Relaxed structures from a DFT study of these cases:
- (2,4-dimethylpentadienyl)(ethylcyclopentadienyl)ruthenium adsorbed on amorphous Ta2O5 with 4.7 OH per nm²
- the reaction O-H* + Ru(EtCp)(dmpd) → O-Ru(EtCp)* + Hdmpd (Ru(EtCp)(dmpd) = (2,4-dimethylpentadienyl)(ethylcyclopentadienyl)ruthenium) on amorphous Ta2O5 with 4.7 OH per nm²
- the reaction O-H* + Ru(EtCp)(dmpd) → O-Ru(dmpd)* + EtCpH (Ru(EtCp)(dmpd) = (2,4-dimethylpentadienyl)(ethylcyclopentadienyl)ruthenium) on amorphous Ta2O5 with 4.7 OH per nm²
- the reaction Ru(EtCp)(dmpd) → Ru(EtCp)* + dmpd* (Ru(EtCp)(dmpd) = (2,4-dimethylpentadienyl)(ethylcyclopentadienyl)ruthenium) on amorphous Ta2O5 with 4.7 OH per nm²

They can include metastable forms and reference structures, such as a clean host or a free molecule. Learned potentials proposed many of the starting structures, and made any amorphous part.

A slab (C14H32O66RuTa24), relaxed in r2SCAN+rVV10 with the first 49 atoms held:
137
Lattice="11.1278 0 0 -0.443 11.4116 0 0 0 35" pbc="T T F"
H 3.724 9.519 6
H 2.882 7.387 6.176
O 2.842 9.295 6.318
O 2.924 6.495 6.567
H 0.595 9.244 6.573
H 1.854 0.684 7.546
O 0.745 9.534 7.479
H 6.773 5.905 7.679
O 9.882 7.999 7.74
O 7.698 6.181 7.752
O 4.599 10.292 7.785
O 2.536 0.328 8.125
O 4.84 5.154 8.054
Ta 2.679 9.712 8.248
Ta 3.183 6.081 8.387
O 7.596 0.341 8.471
O 9.711 10.951 8.577
H 5.228 4.592 8.747
O 1.61 5.16 8.701
O 10.525 2.332 8.774
O 10.202 5.142 8.752
Ta 9.133 6.652 8.841
O 3.209 7.957 8.753
Ta 5.841 0.005 9.033
O 1.934 2.64 8.963
Ta 10.502 9.309 9.037
O 4.866 1.625 9.154
Ta 9.224 1.087 9.33
Ta 0.372 3.85 9.551
O 7.918 2.576 9.663
O 1.227 9.526 9.707
Ta 3.028 1.444 9.814
O 8.508 8.423 9.819
O 3.427 10.754 9.916
O -0.254 7.551 10.128
O 3.652 5.792 10.381
O 8.093 5.994 10.474
O 5.946 4.169 10.618
O 5.814 10.594 10.649
Ta 7.89 4.029 10.814
O 9.86 3.814 10.904
O 9.649 0.663 11.041
O 5.704 8.032 10.97
O 10.435 9.963 11.014
O 1.763 1.004 11.234
O 3.557 2.826 11.165
O 1.224 3.877 11.188
Ta 7.494 7.897 11.373
O 2.809 8.551 11.393
Ta 0.811 8.431 11.544
Ta 4.329 4.612 11.552
Ta 4.379 9.51 11.609
Ta -0.215 11.406 12.22
O 1.222 6.761 12.405
O 7.717 9.4 12.466
O 3.758 11.199 12.507
O -0.045 2.033 12.554
O 8.009 3.513 12.587
Ta 1.95 2.711 12.713
O 10.212 8.101 12.715
O 0.993 9.985 12.726
O 5.374 5.507 12.895
Ta 10.043 3.598 12.97
O 2.925 4.585 12.956
O 9.969 5.435 12.985
O 7.699 6.82 12.995
O 4.822 8.996 13.34
O 3.556 2.266 13.688
O 9.688 11.122 13.696
O 1.604 0.863 13.761
O 0.793 3.92 13.843
Ta 1.757 5.841 14.006
Ta 3.452 0.351 14.073
Ta 9.661 7.019 14.08
O 3.105 7.128 14.193
Ta 8.194 10.149 14.176
O 6.638 11.219 14.223
Ta 6.489 5.964 14.329
O 9.399 3.175 14.746
O 0.159 6.667 14.91
O 8.661 8.479 14.966
O 2.897 10.043 15.007
O 8.339 5.68 15.145
Ta 4.014 8.514 15.141
O 6.275 4.332 15.316
O 5.693 7.28 15.267
O 4.802 0.768 15.45
O 2.31 5.303 15.837
Ta 8.026 3.79 15.871
Ta 6.517 0.337 16.036
H 1.479 2.516 16.119
O 7.346 2.035 16.166
O 5.389 9.688 16.188
O 7.979 10.775 16.151
H 10.082 1.405 16.335
H 1.739 4.758 16.384
H 0.87 10.15 16.378
H 2.081 0.93 16.514
H 6.085 9.113 16.531
H 2.955 6.824 16.686
O 3.333 7.729 16.732
H 10.769 8.943 16.924
H 8.589 10.618 16.908
C 1.789 1.89 16.963
H 3.771 2.745 16.951
C 0.299 9.751 17.213
C 10.374 1.465 17.372
O 8.547 4.226 17.623
C 2.987 2.508 17.671
H 2.71 10.779 17.736
C 0.59 1.668 17.841
H 9.231 8.718 17.91
O 6.331 0.218 17.955
H 2.709 3.433 18.182
H 8.999 3.606 18.212
H 3.406 1.826 18.414
H 5.491 10.881 18.405
H 8.438 1.249 18.5
C 9.506 1.415 18.516
H 3.05 9.254 18.527
C 0.977 9.739 18.466
C 2.421 10.147 18.578
Ru 10.47 11.144 18.577
C 9.102 9.451 18.699
H 8.056 9.639 18.938
C 0.535 1.728 19.268
H 2.621 10.68 19.51
C 10.307 1.586 19.682
C 0.264 9.51 19.683
C 9.973 9.471 19.835
H 1.381 1.877 19.921
H 0.836 9.627 20.599
H 9.948 1.589 20.701
C 9.406 9.58 21.224
H 8.468 10.137 21.208
H 9.185 8.583 21.618
H 10.094 10.074 21.912

A slab (C14H32O66RuTa24), relaxed in r2SCAN+rVV10 with the first 49 atoms held:
137
Lattice="11.1278 0 0 -0.443 11.4116 0 0 0 35" pbc="T T F"
H 3.724 9.519 6
H 2.882 7.387 6.176
O 2.842 9.295 6.318
O 2.924 6.495 6.567
H 0.595 9.244 6.573
H 1.854 0.684 7.546
O 0.745 9.534 7.479
H 6.773 5.905 7.679
O 9.882 7.999 7.74
O 7.698 6.181 7.752
O 4.599 10.292 7.785
O 2.536 0.328 8.125
O 4.84 5.154 8.054
Ta 2.679 9.712 8.248
Ta 3.183 6.081 8.387
O 7.596 0.341 8.471
O 9.711 10.951 8.577
H 5.228 4.592 8.747
O 1.61 5.16 8.701
O 10.525 2.332 8.774
O 10.202 5.142 8.752
Ta 9.133 6.652 8.841
O 3.209 7.957 8.753
Ta 5.841 0.005 9.033
O 1.934 2.64 8.963
Ta 10.502 9.309 9.037
O 4.866 1.625 9.154
Ta 9.224 1.087 9.33
Ta 0.372 3.85 9.551
O 7.918 2.576 9.663
O 1.227 9.526 9.707
Ta 3.028 1.444 9.814
O 8.508 8.423 9.819
O 3.427 10.754 9.916
O -0.254 7.551 10.128
O 3.652 5.792 10.381
O 8.093 5.994 10.474
O 5.946 4.169 10.618
O 5.814 10.594 10.649
Ta 7.89 4.029 10.814
O 9.86 3.814 10.904
O 9.649 0.663 11.041
O 5.704 8.032 10.97
O 10.435 9.963 11.014
O 1.763 1.004 11.234
O 3.557 2.826 11.165
O 1.224 3.877 11.188
Ta 7.494 7.897 11.373
O 2.809 8.551 11.393
Ta 0.81 8.424 11.547
Ta 4.325 4.612 11.553
Ta 4.379 9.51 11.615
Ta -0.208 11.401 12.217
O 1.224 6.764 12.413
O 7.708 9.402 12.468
O 3.782 11.197 12.534
O -0.043 2.027 12.565
O 8.011 3.511 12.585
Ta 1.957 2.711 12.716
O 10.197 8.094 12.709
O 0.978 9.971 12.74
O 2.917 4.599 12.948
O 5.373 5.505 12.895
Ta 10.044 3.594 12.966
O 9.965 5.431 13.004
O 7.693 6.817 13.002
O 4.826 8.962 13.339
O 1.645 0.868 13.733
O 3.576 2.292 13.689
O 9.684 11.116 13.687
O 0.791 3.916 13.842
Ta 1.743 5.832 14.027
Ta 3.491 0.382 14.099
Ta 9.651 7.025 14.084
Ta 8.181 10.16 14.176
O 6.641 11.243 14.243
Ta 6.494 5.942 14.328
O 3.071 7.131 14.257
O 9.386 3.168 14.741
O 0.15 6.686 14.923
O 8.644 8.487 14.964
O 2.946 10.048 14.989
Ta 4.032 8.514 15.148
O 8.337 5.683 15.172
O 6.302 4.276 15.271
O 5.675 7.224 15.291
O 4.847 0.796 15.468
H 0.415 10.487 15.705
H 10.376 1.244 15.768
O 2.305 5.221 15.82
Ta 8.032 3.77 15.886
Ta 6.552 0.341 16.084
O 5.457 9.667 16.144
H 1.895 4.443 16.212
O 8.014 10.814 16.159
O 7.382 2.038 16.301
C 0.078 1.049 16.426
C 0.513 11.334 16.367
H 6.144 9.09 16.499
H 2.979 6.923 16.82
O 3.341 7.825 16.796
H 8.69 10.809 16.88
C 1.996 0.116 17.319
C 0.585 1.927 17.441
H 2.361 10.836 17.516
H 4.314 2.281 17.607
O 8.653 4.251 17.609
H 9.883 8.776 17.556
H 0.14 2.867 17.739
H 3.302 3.706 17.826
H 8.842 5.15 17.893
O 6.26 0.136 17.967
C 1.771 1.353 17.997
Ru 11.122 0.009 18.333
C 3.748 2.854 18.343
H 0.974 8.31 18.348
C 9.68 9.482 18.358
H 5.449 10.775 18.4
H 8.629 9.54 18.622
C 2.68 1.978 19.006
H 4.448 3.24 19.086
H 8.912 1.557 19.228
H 8.06 11.214 19.208
C 9.282 0.54 19.336
C 0.709 8.585 19.371
C 10.68 9.546 19.379
H 3.165 1.188 19.588
H 2.093 2.576 19.708
H 1.596 9.004 19.849
H 0.44 7.665 19.902
C 10.32 0.369 20.304
C 10.667 10.593 20.352
H 10.552 2.465 20.684
H 0.382 10.612 21.039
C 10.72 1.515 21.193
H 0.639 1.458 21.495
H 10.105 1.518 22.098

A slab (C14H32O66RuTa24), relaxed in r2SCAN+rVV10 with the first 49 atoms held:
137
Lattice="11.1278 0 0 -0.443 11.4116 0 0 0 35" pbc="T T F"
H 3.724 9.519 6
H 2.882 7.387 6.176
O 2.842 9.295 6.318
O 2.924 6.495 6.567
H 0.595 9.244 6.573
H 1.854 0.684 7.546
O 0.745 9.534 7.479
H 6.773 5.905 7.679
O 9.882 7.999 7.74
O 7.698 6.181 7.752
O 4.599 10.292 7.785
O 2.536 0.328 8.125
O 4.84 5.154 8.054
Ta 2.679 9.712 8.248
Ta 3.183 6.081 8.387
O 7.596 0.341 8.471
O 9.711 10.951 8.577
H 5.228 4.592 8.747
O 1.61 5.16 8.701
O 10.525 2.332 8.774
O 10.202 5.142 8.752
Ta 9.133 6.652 8.841
O 3.209 7.957 8.753
Ta 5.841 0.005 9.033
O 1.934 2.64 8.963
Ta 10.502 9.309 9.037
O 4.866 1.625 9.154
Ta 9.224 1.087 9.33
Ta 0.372 3.85 9.551
O 7.918 2.576 9.663
O 1.227 9.526 9.707
Ta 3.028 1.444 9.814
O 8.508 8.423 9.819
O 3.427 10.754 9.916
O -0.254 7.551 10.128
O 3.652 5.792 10.381
O 8.093 5.994 10.474
O 5.946 4.169 10.618
O 5.814 10.594 10.649
Ta 7.89 4.029 10.814
O 9.86 3.814 10.904
O 9.649 0.663 11.041
O 5.704 8.032 10.97
O 10.435 9.963 11.014
O 1.763 1.004 11.234
O 3.557 2.826 11.165
O 1.224 3.877 11.188
Ta 7.494 7.897 11.373
O 2.809 8.551 11.393
Ta 0.81 8.43 11.545
Ta 4.328 4.611 11.554
Ta 4.378 9.509 11.609
Ta -0.215 11.406 12.218
O 1.226 6.769 12.419
O 7.712 9.401 12.465
O 3.753 11.194 12.508
O -0.046 2.031 12.553
O 8.009 3.51 12.586
Ta 1.947 2.713 12.715
O 10.204 8.097 12.7
O 0.988 9.982 12.73
O 5.372 5.504 12.902
Ta 10.044 3.594 12.969
O 2.923 4.591 12.959
O 9.963 5.433 12.982
O 7.692 6.815 12.998
O 4.815 8.991 13.344
O 3.555 2.269 13.679
O 9.677 11.121 13.685
O 1.605 0.866 13.761
O 0.788 3.923 13.839
Ta 1.756 5.839 14.021
Ta 3.455 0.355 14.074
Ta 9.655 7.017 14.067
O 3.101 7.125 14.232
Ta 8.182 10.157 14.174
O 6.629 11.217 14.221
Ta 6.485 5.959 14.337
O 9.403 3.174 14.744
O 0.151 6.681 14.909
O 8.657 8.481 14.946
O 2.897 10.051 15.021
Ta 4.019 8.524 15.15
O 8.342 5.685 15.164
O 6.286 4.323 15.316
O 5.687 7.271 15.281
O 4.828 0.79 15.411
H 0.219 0.444 15.788
Ta 8.041 3.791 15.873
O 2.27 5.288 15.853
Ta 6.521 0.349 16.044
O 7.376 2.038 16.18
O 5.397 9.697 16.182
O 7.961 10.766 16.169
H 1.672 4.752 16.381
H 2.462 2.216 16.523
H 10.021 1.368 16.582
H -0.182 8.781 16.629
H 6.075 9.134 16.579
H 2.494 0.444 16.656
C 10.96 0.85 16.717
H 2.953 6.887 16.759
O 3.34 7.784 16.769
H 8.628 10.75 16.897
C 2.265 1.369 17.19
H 8.363 8.336 17.224
C 0.821 1.345 17.614
O 8.612 4.169 17.631
C -0.151 9.02 17.682
O 6.223 0.249 17.941
H 2.959 1.434 18.03
H 8.891 1.369 18.029
H 1.971 9.635 17.954
H 8.862 3.503 18.284
C 8.571 8.239 18.292
C 0.994 9.482 18.386
H 5.391 10.911 18.395
H 8.699 7.163 18.469
Ru 10.544 11.041 18.52
C 9.88 8.904 18.589
H 6.473 8.235 18.839
C 9.255 0.896 18.931
C 0.503 1.666 18.967
H 7.267 9.824 18.963
C 7.397 8.75 19.116
H 8.448 0.53 19.557
C 10.402 1.375 19.636
H 1.342 1.927 19.607
C 0.617 9.673 19.748
C 10.364 9.329 19.876
H 7.55 8.583 20.184
H 1.265 10.008 20.545
H 9.791 9.343 20.791
C 10.387 1.456 21.139
H 10.041 2.443 21.463
H 9.696 0.719 21.551
H 0.247 1.287 21.569

A slab (C14H32O66RuTa24), relaxed in r2SCAN+rVV10 with the first 49 atoms held:
137
Lattice="11.1278 0 0 -0.443 11.4116 0 0 0 35" pbc="T T F"
H 3.724 9.519 6
H 2.882 7.387 6.176
O 2.842 9.295 6.318
O 2.924 6.495 6.567
H 0.595 9.244 6.573
H 1.854 0.684 7.546
O 0.745 9.534 7.479
H 6.773 5.905 7.679
O 9.882 7.999 7.74
O 7.698 6.181 7.752
O 4.599 10.292 7.785
O 2.536 0.328 8.125
O 4.84 5.154 8.054
Ta 2.679 9.712 8.248
Ta 3.183 6.081 8.387
O 7.596 0.341 8.471
O 9.711 10.951 8.577
H 5.228 4.592 8.747
O 1.61 5.16 8.701
O 10.525 2.332 8.774
O 10.202 5.142 8.752
Ta 9.133 6.652 8.841
O 3.209 7.957 8.753
Ta 5.841 0.005 9.033
O 1.934 2.64 8.963
Ta 10.502 9.309 9.037
O 4.866 1.625 9.154
Ta 9.224 1.087 9.33
Ta 0.372 3.85 9.551
O 7.918 2.576 9.663
O 1.227 9.526 9.707
Ta 3.028 1.444 9.814
O 8.508 8.423 9.819
O 3.427 10.754 9.916
O -0.254 7.551 10.128
O 3.652 5.792 10.381
O 8.093 5.994 10.474
O 5.946 4.169 10.618
O 5.814 10.594 10.649
Ta 7.89 4.029 10.814
O 9.86 3.814 10.904
O 9.649 0.663 11.041
O 5.704 8.032 10.97
O 10.435 9.963 11.014
O 1.763 1.004 11.234
O 3.557 2.826 11.165
O 1.224 3.877 11.188
Ta 7.494 7.897 11.373
O 2.809 8.551 11.393
Ta 4.325 4.607 11.549
Ta 0.81 8.42 11.551
Ta 4.375 9.523 11.599
Ta -0.204 11.406 12.211
O 1.218 6.756 12.409
O 7.719 9.404 12.463
O 3.753 11.225 12.477
O -0.056 2.035 12.562
O 7.998 3.502 12.583
Ta 1.936 2.727 12.72
O 10.219 8.103 12.737
O 1.005 9.992 12.712
O 2.915 4.606 12.945
O 5.376 5.486 12.901
Ta 10.022 3.591 12.984
O 9.945 5.431 12.977
O 7.693 6.828 13.001
O 4.854 9.063 13.345
O 3.543 2.298 13.695
O 9.723 11.101 13.702
O 1.608 0.882 13.768
O 0.777 3.935 13.839
Ta 1.763 5.84 14.031
Ta 3.46 0.368 14.053
Ta 9.66 7.001 14.088
O 3.034 7.238 14.188
Ta 8.229 10.133 14.161
O 6.73 11.289 14.218
Ta 6.485 5.961 14.331
O 9.357 3.183 14.757
O 0.149 6.612 14.935
O 8.681 8.472 14.978
O 2.871 10.081 14.984
O 8.332 5.681 15.149
Ta 4.006 8.556 15.112
O 5.656 7.279 15.226
O 6.269 4.329 15.343
O 4.846 0.801 15.386
O 2.457 5.318 15.767
Ta 8.007 3.795 15.912
Ta 6.537 0.331 16.011
O 7.349 2.028 16.233
H 0.576 2.503 16.182
O 5.344 9.765 16.207
O 8.019 10.738 16.158
H 3.792 2.782 16.462
H 2.145 4.696 16.454
H 0.055 4.179 16.582
H 3.056 6.902 16.721
O 3.403 7.816 16.771
H 8.287 10.171 16.885
C 0.393 3.227 16.974
H 2.204 0.385 17.103
H 5.557 9.387 17.068
C 3.689 2.81 17.538
H 3.381 11.304 17.514
H 0.007 0.619 17.558
H 0.402 5.644 17.636
O 8.41 4.272 17.677
H 9.501 1.183 17.833
C 2.921 0.342 17.933
O 6.419 0.099 17.95
H 4.328 4.894 17.991
C 10.526 1.241 18.216
C 10.994 2.668 18.182
H 9.219 4.1 18.186
C 3.248 1.733 18.38
C 3.985 3.936 18.352
H 6.713 0.817 18.517
C 0.974 5.451 18.535
Ru 1.84 3.452 18.564
H 1.692 9.867 18.619
H 1.608 6.288 18.817
C 1.952 10.843 19.032
H 10.544 0.821 19.223
C 10.962 3.421 19.404
H 1.069 11.261 19.519
C 0.44 4.701 19.624
C 3.27 2.226 19.726
C 3.72 3.581 19.71
H 2.716 10.684 19.796
H 10.647 2.876 20.29
H 3.01 1.657 20.606
H 3.855 4.22 20.57
C 0.61 5.163 21.045
H 1.497 5.791 21.134
H 10.879 5.77 21.348
H 0.7 4.328 21.742

A slab (C14H32O66RuTa24), relaxed in r2SCAN+rVV10 with the first 49 atoms held:
137
Lattice="11.1278 0 0 -0.443 11.4116 0 0 0 35" pbc="T T F"
H 3.724 9.519 6
H 2.882 7.387 6.176
O 2.842 9.295 6.318
O 2.924 6.495 6.567
H 0.595 9.244 6.573
H 1.854 0.684 7.546
O 0.745 9.534 7.479
H 6.773 5.905 7.679
O 9.882 7.999 7.74
O 7.698 6.181 7.752
O 4.599 10.292 7.785
O 2.536 0.328 8.125
O 4.84 5.154 8.054
Ta 2.679 9.712 8.248
Ta 3.183 6.081 8.387
O 7.596 0.341 8.471
O 9.711 10.951 8.577
H 5.228 4.592 8.747
O 1.61 5.16 8.701
O 10.525 2.332 8.774
O 10.202 5.142 8.752
Ta 9.133 6.652 8.841
O 3.209 7.957 8.753
Ta 5.841 0.005 9.033
O 1.934 2.64 8.963
Ta 10.502 9.309 9.037
O 4.866 1.625 9.154
Ta 9.224 1.087 9.33
Ta 0.372 3.85 9.551
O 7.918 2.576 9.663
O 1.227 9.526 9.707
Ta 3.028 1.444 9.814
O 8.508 8.423 9.819
O 3.427 10.754 9.916
O -0.254 7.551 10.128
O 3.652 5.792 10.381
O 8.093 5.994 10.474
O 5.946 4.169 10.618
O 5.814 10.594 10.649
Ta 7.89 4.029 10.814
O 9.86 3.814 10.904
O 9.649 0.663 11.041
O 5.704 8.032 10.97
O 10.435 9.963 11.014
O 1.763 1.004 11.234
O 3.557 2.826 11.165
O 1.224 3.877 11.188
Ta 7.494 7.897 11.373
O 2.809 8.551 11.393
Ta 0.811 8.421 11.548
Ta 4.325 4.612 11.553
Ta 4.379 9.511 11.616
Ta -0.208 11.4 12.217
O 1.227 6.762 12.413
O 7.706 9.402 12.47
O 3.782 11.197 12.537
O -0.044 2.026 12.566
O 8.012 3.511 12.585
Ta 1.957 2.71 12.714
O 10.201 8.093 12.712
O 0.978 9.97 12.74
O 2.916 4.6 12.946
O 5.372 5.508 12.895
Ta 10.046 3.595 12.964
O 9.965 5.433 13.003
O 7.695 6.818 13.003
O 4.827 8.96 13.339
O 1.645 0.867 13.733
O 3.575 2.293 13.69
O 9.678 11.114 13.683
O 0.791 3.915 13.841
Ta 1.744 5.83 14.031
Ta 3.49 0.383 14.101
Ta 9.653 7.025 14.087
Ta 8.176 10.161 14.178
O 6.634 11.245 14.246
Ta 6.494 5.944 14.327
O 3.062 7.139 14.267
O 9.389 3.172 14.74
O 0.153 6.68 14.927
O 8.648 8.489 14.965
O 2.95 10.049 14.987
O 8.339 5.686 15.172
Ta 4.035 8.517 15.15
O 6.305 4.278 15.268
O 5.675 7.226 15.292
O 4.839 0.805 15.477
H 10.375 1.228 15.714
H 0.349 10.419 15.728
O 2.33 5.196 15.807
Ta 8.036 3.773 15.885
Ta 6.546 0.349 16.086
O 5.456 9.675 16.148
H 1.989 4.369 16.163
O 8.011 10.82 16.162
O 7.383 2.043 16.301
C 0.481 11.295 16.346
C 0.085 1.039 16.363
H 6.138 9.101 16.517
H 2.996 6.932 16.841
O 3.35 7.836 16.806
H 8.689 10.83 16.879
C 1.99 0.094 17.266
C 0.647 1.957 17.31
H 2.339 10.802 17.48
H 0.239 2.929 17.554
O 8.65 4.259 17.61
H 9.872 8.849 17.649
C 1.831 1.381 17.865
H 8.873 5.154 17.879
O 6.257 0.149 17.971
Ru 0.007 0.096 18.316
H 3.781 2.052 18.303
H 2.39 4.114 18.417
C 9.677 9.586 18.426
H 5.437 10.794 18.407
H 0.963 8.39 18.456
H 8.628 9.657 18.694
C 2.808 2.018 18.808
H 8.938 1.701 19.158
H 8.072 11.361 19.19
C 9.298 0.685 19.301
C 2.425 3.421 19.26
C 10.683 9.681 19.438
C 0.705 8.711 19.467
H 2.951 1.369 19.677
H 1.448 3.431 19.746
H 1.596 9.144 19.924
H 3.157 3.809 19.969
H 0.43 7.817 20.037
C 10.331 0.54 20.277
C 10.677 10.765 20.37
H 10.487 2.646 20.633
C 10.726 1.709 21.137
H 0.391 10.808 21.056
H 0.66 1.703 21.389
H 10.156 1.691 22.072

A slab (C14H32O66RuTa24), relaxed in r2SCAN+rVV10 with the first 49 atoms held:
137
Lattice="11.1278 0 0 -0.443 11.4116 0 0 0 35" pbc="T T F"
H 3.724 9.519 6
H 2.882 7.387 6.176
O 2.842 9.295 6.318
O 2.924 6.495 6.567
H 0.595 9.244 6.573
H 1.854 0.684 7.546
O 0.745 9.534 7.479
H 6.773 5.905 7.679
O 9.882 7.999 7.74
O 7.698 6.181 7.752
O 4.599 10.292 7.785
O 2.536 0.328 8.125
O 4.84 5.154 8.054
Ta 2.679 9.712 8.248
Ta 3.183 6.081 8.387
O 7.596 0.341 8.471
O 9.711 10.951 8.577
H 5.228 4.592 8.747
O 1.61 5.16 8.701
O 10.525 2.332 8.774
O 10.202 5.142 8.752
Ta 9.133 6.652 8.841
O 3.209 7.957 8.753
Ta 5.841 0.005 9.033
O 1.934 2.64 8.963
Ta 10.502 9.309 9.037
O 4.866 1.625 9.154
Ta 9.224 1.087 9.33
Ta 0.372 3.85 9.551
O 7.918 2.576 9.663
O 1.227 9.526 9.707
Ta 3.028 1.444 9.814
O 8.508 8.423 9.819
O 3.427 10.754 9.916
O -0.254 7.551 10.128
O 3.652 5.792 10.381
O 8.093 5.994 10.474
O 5.946 4.169 10.618
O 5.814 10.594 10.649
Ta 7.89 4.029 10.814
O 9.86 3.814 10.904
O 9.649 0.663 11.041
O 5.704 8.032 10.97
O 10.435 9.963 11.014
O 1.763 1.004 11.234
O 3.557 2.826 11.165
O 1.224 3.877 11.188
Ta 7.494 7.897 11.373
O 2.809 8.551 11.393
Ta 4.327 4.608 11.55
Ta 0.811 8.421 11.549
Ta 4.377 9.516 11.602
Ta -0.202 11.405 12.211
O 1.212 6.755 12.405
O 7.719 9.412 12.455
O 3.758 11.221 12.486
O -0.05 2.034 12.568
O 8.001 3.503 12.583
Ta 1.941 2.724 12.721
O 10.211 8.109 12.734
O 1.004 9.989 12.716
O 2.919 4.599 12.947
O 5.375 5.492 12.901
Ta 10.027 3.595 12.982
O 9.944 5.436 12.984
O 7.687 6.834 13.003
O 4.836 9.036 13.338
O 3.556 2.294 13.703
O 9.725 11.107 13.702
O 1.621 0.878 13.77
O 0.783 3.935 13.837
Ta 1.764 5.841 14.025
Ta 3.473 0.372 14.061
Ta 9.659 7.011 14.089
Ta 8.222 10.145 14.149
O 3.058 7.211 14.168
O 6.74 11.302 14.23
Ta 6.481 5.966 14.333
O 9.368 3.205 14.757
O 0.152 6.631 14.93
O 8.662 8.48 14.975
O 2.884 10.084 15.014
O 8.328 5.699 15.149
Ta 3.988 8.549 15.126
O 6.275 4.329 15.334
O 5.654 7.271 15.257
O 4.858 0.782 15.412
O 2.432 5.314 15.772
Ta 8.015 3.812 15.914
Ta 6.557 0.353 16.041
O 5.416 9.704 16.128
O 7.379 2.039 16.222
H 0.516 2.492 16.21
O 8.012 10.741 16.169
H 3.751 2.8 16.474
H 2.107 4.696 16.457
H 6.092 9.095 16.451
H 0.016 4.178 16.594
H 2.992 6.872 16.688
O 3.337 7.788 16.749
H 8.388 10.266 16.914
C 0.342 3.225 16.995
H 2.112 0.413 17.079
H 3.291 11.319 17.444
C 3.641 2.812 17.549
H 11.015 0.638 17.577
H 0.374 5.652 17.638
O 8.399 4.314 17.674
C 2.842 0.348 17.896
H 9.402 1.229 17.947
O 6.376 0.168 17.951
H 4.301 4.88 18.041
C 10.938 2.686 18.211
H 9.178 4.109 18.214
C 10.449 1.267 18.267
C 3.183 1.727 18.372
C 3.946 3.919 18.384
H 5.55 10.819 18.391
C 0.949 5.461 18.536
H 1.633 9.852 18.548
Ru 1.794 3.452 18.578
H 1.593 6.294 18.808
C 1.885 10.822 18.979
H 10.511 0.846 19.272
C 10.919 3.452 19.426
H 0.999 11.224 19.473
C 0.412 4.726 19.633
C 3.207 2.195 19.725
C 3.673 3.545 19.734
H 2.647 10.657 19.743
H 10.599 2.917 20.317
H 2.941 1.615 20.596
H 3.814 4.166 20.605
C 0.594 5.197 21.049
H 1.489 5.813 21.13
H 10.872 5.818 21.35
H 0.674 4.367 21.753

A slab (C7H20O66RuTa24), relaxed in r2SCAN+rVV10 with the first 49 atoms held:
118
Lattice="11.1278 0 0 -0.443 11.4116 0 0 0 35" pbc="T T F"
H 3.724 9.519 6
H 2.882 7.387 6.176
O 2.842 9.295 6.318
O 2.924 6.495 6.567
H 0.595 9.244 6.573
H 1.854 0.684 7.546
O 0.745 9.534 7.479
H 6.773 5.905 7.679
O 9.882 7.999 7.74
O 7.698 6.181 7.752
O 4.599 10.292 7.785
O 2.536 0.328 8.125
O 4.84 5.154 8.054
Ta 2.679 9.712 8.248
Ta 3.183 6.081 8.387
O 7.596 0.341 8.471
O 9.711 10.951 8.577
H 5.228 4.592 8.747
O 1.61 5.16 8.701
O 10.525 2.332 8.774
O 10.202 5.142 8.752
Ta 9.133 6.652 8.841
O 3.209 7.957 8.753
Ta 5.841 0.005 9.033
O 1.934 2.64 8.963
Ta 10.502 9.309 9.037
O 4.866 1.625 9.154
Ta 9.224 1.087 9.33
Ta 0.372 3.85 9.551
O 7.918 2.576 9.663
O 1.227 9.526 9.707
Ta 3.028 1.444 9.814
O 8.508 8.423 9.819
O 3.427 10.754 9.916
O -0.254 7.551 10.128
O 3.652 5.792 10.381
O 8.093 5.994 10.474
O 5.946 4.169 10.618
O 5.814 10.594 10.649
Ta 7.89 4.029 10.814
O 9.86 3.814 10.904
O 9.649 0.663 11.041
O 5.704 8.032 10.97
O 10.435 9.963 11.014
O 1.763 1.004 11.234
O 3.557 2.826 11.165
O 1.224 3.877 11.188
Ta 7.494 7.897 11.373
O 2.809 8.551 11.393
Ta 0.813 8.433 11.536
Ta 4.326 4.612 11.553
Ta 4.39 9.503 11.601
Ta -0.199 11.406 12.234
O 1.212 6.763 12.394
O 7.724 9.409 12.429
O 3.807 11.217 12.478
O -0.033 2.025 12.573
O 8.019 3.515 12.589
Ta 1.962 2.721 12.716
O 10.212 8.106 12.704
O 0.987 9.987 12.733
O 5.375 5.5 12.894
Ta 10.055 3.606 12.962
O 2.918 4.607 12.951
O 9.961 5.439 12.997
O 7.69 6.805 12.991
O 4.843 8.98 13.325
O 3.592 2.308 13.668
O 1.666 0.878 13.759
O 0.799 3.932 13.842
O 9.755 11.153 13.837
Ta 3.541 0.393 14.05
Ta 1.737 5.859 14.005
Ta 9.634 7.046 14.071
O 6.594 11.293 14.103
O 3.086 7.149 14.185
Ta 8.133 10.202 14.164
Ta 6.495 5.937 14.327
O 9.428 3.141 14.74
O 0.139 6.696 14.908
O 8.574 8.473 14.9
O 2.939 10.065 14.953
Ta 4.02 8.52 15.122
O 8.345 5.67 15.165
O 6.311 4.263 15.259
O 5.65 7.206 15.284
O 4.858 0.79 15.427
O 2.3 5.358 15.841
H 1.873 2.347 15.855
Ta 8.049 3.757 15.856
Ta 6.589 0.315 16.025
O 5.459 9.664 16.094
O 7.941 10.746 16.077
Ru 10.337 0.024 16.201
O 7.43 2.01 16.235
H 1.733 4.784 16.362
H 1.607 10.908 16.356
H 6.151 9.092 16.451
H 2.921 6.92 16.719
O 3.293 7.826 16.738
C 1.465 2.395 16.866
H 0.723 3.203 16.863
C 0.757 11.215 16.945
C 0.757 1.129 17.202
H -0.085 9.213 17.509
H 3.118 3.6 17.606
O 8.658 4.202 17.595
C -0.153 10.29 17.561
H 3.329 1.868 17.836
O 6.253 0.173 17.91
C 2.597 2.677 17.862
H 8.78 5.097 17.919
C 10.682 1.024 18.005
C 9.973 11.056 18.248
H 10.079 1.858 18.34
H 5.327 10.886 18.355
H 9.105 10.662 18.756
H 2.216 2.758 18.882
